Relaxed point defects in Ta2Mo2C3 (C2/m)

Each is one defect in a periodic cell, named by the atoms that it adds and removes. Nearby atoms may have rearranged, and its site needn't be the most stable one. Unless it was free, the lattice is the bulk crystal's, which may come from another functional.

Mn in place of one Ta atom (C30MnMo20Ta19, net moment 2.9 μB), relaxed in PBEsol:
70
Lattice="-4.0323 7.7073 -5.2027 -4.0323 -7.7073 -5.2027 -10.2244 0 0.0093" pbc="T T T"
C -8.061 0.002 -10.401
Mn -14.577 0.002 -9.875
C -15.944 -1.479 -9.114
C -10.911 0.002 -9.116
C -15.944 1.483 -9.114
Mo -12.184 -1.554 -8.513
Mo -7.067 0.002 -8.496
Mo -12.184 1.557 -8.513
Mo -15.245 -4.626 -7.092
Mo -10.135 -3.083 -7.1
Mo -15.274 -1.557 -7.111
Mo -10.137 0.002 -7.1
Mo -15.274 1.561 -7.11
Mo -10.135 3.087 -7.1
Mo -15.246 4.63 -7.092
C -11.413 -4.631 -6.472
C -6.309 -3.091 -6.475
C -11.419 -1.542 -6.479
C -6.301 0.002 -6.485
C -11.419 1.546 -6.479
C -6.309 3.095 -6.474
C -11.413 4.635 -6.472
Ta -7.746 -4.619 -5.876
Ta -12.858 -3.083 -5.866
Ta -7.743 -1.539 -5.872
Ta -12.86 0.002 -5.867
Ta -7.743 1.543 -5.872
Ta -12.858 3.087 -5.866
Ta -7.746 4.623 -5.876
Ta -12.829 -6.181 -5.838
Ta -12.829 6.185 -5.838
C -9.176 -6.205 -5.164
C -14.249 -4.631 -5.191
C -9.144 -3.085 -5.195
C -14.252 -1.541 -5.196
C -9.141 0.002 -5.203
C -14.252 1.545 -5.196
C -9.144 3.089 -5.195
C -14.249 4.635 -5.191
C -9.177 6.209 -5.164
Ta -5.429 -6.166 -4.523
Ta -10.542 -4.639 -4.512
Ta -5.426 -3.076 -4.521
Ta -10.539 -1.543 -4.522
Ta -5.417 0.002 -4.53
Ta -10.539 1.547 -4.522
Ta -5.426 3.08 -4.521
Ta -10.542 4.643 -4.511
Ta -5.429 6.17 -4.523
C -6.87 -4.621 -3.917
C -11.975 -3.088 -3.912
C -6.86 -1.539 -3.914
C -11.976 0.002 -3.913
C -6.86 1.543 -3.914
C -11.975 3.092 -3.912
C -6.87 4.624 -3.917
Mo -3.038 -4.624 -3.299
Mo -8.149 -3.078 -3.291
Mo -3.024 -1.543 -3.293
Mo -8.135 0.002 -3.316
Mo -3.024 1.548 -3.292
Mo -8.149 3.082 -3.291
Mo -3.039 4.628 -3.298
Mo -6.101 -1.535 -1.887
Mo -11.229 0.002 -1.888
Mo -6.101 1.539 -1.887
C -2.28 -1.539 -1.274
C -7.378 0.002 -1.28
C -2.28 1.543 -1.274
Ta -3.735 0.002 -0.654

Mn in place of one Mo atom (C30MnMo19Ta20), relaxed in PBEsol:
70
Lattice="-4.0323 7.7073 -5.2027 -4.0323 -7.7073 -5.2027 -10.2244 0 0.0093" pbc="T T T"
C -8.023 0 -10.289
Ta -14.565 0 -9.734
C -16.01 -1.539 -9.11
C -10.887 0 -9.103
C -16.01 1.539 -9.11
Mo -12.185 -1.547 -8.499
Mn -6.806 0 -8.547
Mo -12.185 1.547 -8.499
Mo -15.245 -4.63 -7.094
Mo -10.153 -3.09 -7.105
Mo -15.269 -1.544 -7.107
Mo -10.233 0 -7.064
Mo -15.269 1.544 -7.107
Mo -10.153 3.09 -7.105
Mo -15.245 4.63 -7.094
C -6.363 0 -6.588
C -11.428 -4.637 -6.479
C -6.317 -3.085 -6.489
C -11.445 -1.559 -6.467
C -11.445 1.559 -6.467
C -6.317 3.085 -6.489
C -11.428 4.637 -6.479
Ta -12.868 -6.182 -5.85
Ta -7.744 -4.629 -5.868
Ta -12.869 -3.088 -5.872
Ta -7.756 -1.54 -5.885
Ta -12.876 0 -5.856
Ta -7.756 1.54 -5.885
Ta -12.869 3.088 -5.872
Ta -7.744 4.629 -5.868
Ta -12.868 6.182 -5.85
C -9.142 -6.167 -5.207
C -4.032 -4.63 -5.186
C -9.15 -3.085 -5.207
C -4.042 -1.542 -5.2
C -9.158 0 -5.226
C -4.042 1.542 -5.2
C -9.15 3.085 -5.207
C -4.032 4.63 -5.186
C -9.142 6.167 -5.207
Ta -5.441 0 -4.556
Ta -5.409 -6.181 -4.514
Ta -10.542 -4.627 -4.531
Ta -5.437 -3.08 -4.534
Ta -10.544 -1.547 -4.52
Ta -10.544 1.547 -4.52
Ta -5.437 3.08 -4.534
Ta -10.542 4.627 -4.531
Ta -5.409 6.181 -4.514
C -6.871 -4.623 -3.916
C -11.98 -3.078 -3.916
C -6.877 -1.537 -3.933
C -11.979 0 -3.9
C -6.877 1.537 -3.933
C -11.98 3.078 -3.916
C -6.871 4.623 -3.916
Mo -3.011 -4.609 -3.298
Mo -8.158 -3.074 -3.294
Mo -3.034 -1.539 -3.282
Mo -8.163 0 -3.309
Mo -3.034 1.539 -3.282
Mo -8.158 3.074 -3.294
Mo -3.011 4.609 -3.298
Mo -6.109 -1.541 -1.91
Mo -11.217 0 -1.903
Mo -6.109 1.541 -1.91
C -2.264 -1.541 -1.262
C -7.388 0 -1.285
C -2.264 1.541 -1.262
Ta -3.702 0 -0.654

Mn in place of one C atom (C29MnMo20Ta20), relaxed in PBEsol:
70
Lattice="-4.0323 7.7073 -5.2027 -4.0323 -7.7073 -5.2027 -10.2244 0 0.0093" pbc="T T T"
Ta -14.566 0.002 -9.664
C -10.953 0.002 -9.121
C -16.087 -1.47 -8.978
C -16.087 1.474 -8.978
Mo -12.194 -1.553 -8.471
Mo -7.522 0.002 -8.516
Mo -12.194 1.557 -8.471
Mn -5.751 0.002 -7.298
Mo -15.221 -4.703 -7.095
Mo -10.16 -3.09 -7.103
Mo -14.955 -1.916 -7.106
Mo -10.118 0.002 -7.126
Mo -14.955 1.92 -7.106
Mo -10.161 3.094 -7.103
Mo -15.221 4.707 -7.095
C -11.423 -4.645 -6.466
C -6.306 -3.126 -6.469
C -11.411 -1.539 -6.466
C -11.411 1.543 -6.466
C -6.306 3.129 -6.469
C -11.423 4.649 -6.466
Ta -7.766 -4.626 -5.856
Ta -7.763 -1.551 -5.881
Ta -12.88 0.002 -5.883
Ta -7.763 1.555 -5.881
Ta -7.766 4.63 -5.857
Ta -12.86 -6.175 -5.81
Ta -12.82 -3.117 -5.803
Ta -12.82 3.121 -5.803
Ta -12.86 6.179 -5.81
C -9.164 -6.167 -5.184
C -4.031 -4.641 -5.166
C -9.135 -3.071 -5.203
C -4.014 -1.561 -5.18
C -9.132 0.002 -5.196
C -4.015 1.565 -5.18
C -9.135 3.075 -5.203
C -4.031 4.645 -5.166
C -9.164 6.171 -5.184
Ta -5.49 -6.144 -4.545
Ta -10.53 -4.624 -4.501
Ta -5.434 -3.077 -4.527
Ta -10.521 -1.528 -4.518
Ta -5.404 0.002 -4.526
Ta -10.521 1.532 -4.518
Ta -5.434 3.081 -4.527
Ta -10.53 4.628 -4.501
Ta -5.49 6.148 -4.545
C -6.887 -4.599 -3.907
C -11.972 -3.069 -3.873
C -6.854 -1.531 -3.924
C -11.992 0.002 -3.936
C -6.854 1.535 -3.924
C -11.972 3.073 -3.873
C -6.886 4.603 -3.907
Mo -3.051 -4.637 -3.267
Mo -8.147 -3.054 -3.28
Mo -3.055 -1.52 -3.3
Mo -8.121 0.002 -3.296
Mo -3.055 1.524 -3.3
Mo -8.147 3.058 -3.28
Mo -3.052 4.642 -3.266
Mo -6.123 -1.519 -1.889
Mo -11.227 0.002 -1.909
Mo -6.122 1.524 -1.889
C -2.312 -1.529 -1.291
C -2.312 1.533 -1.291
C -7.408 0.002 -1.242
Ta -3.755 0.002 -0.668
C -0.071 0.002 -0.09
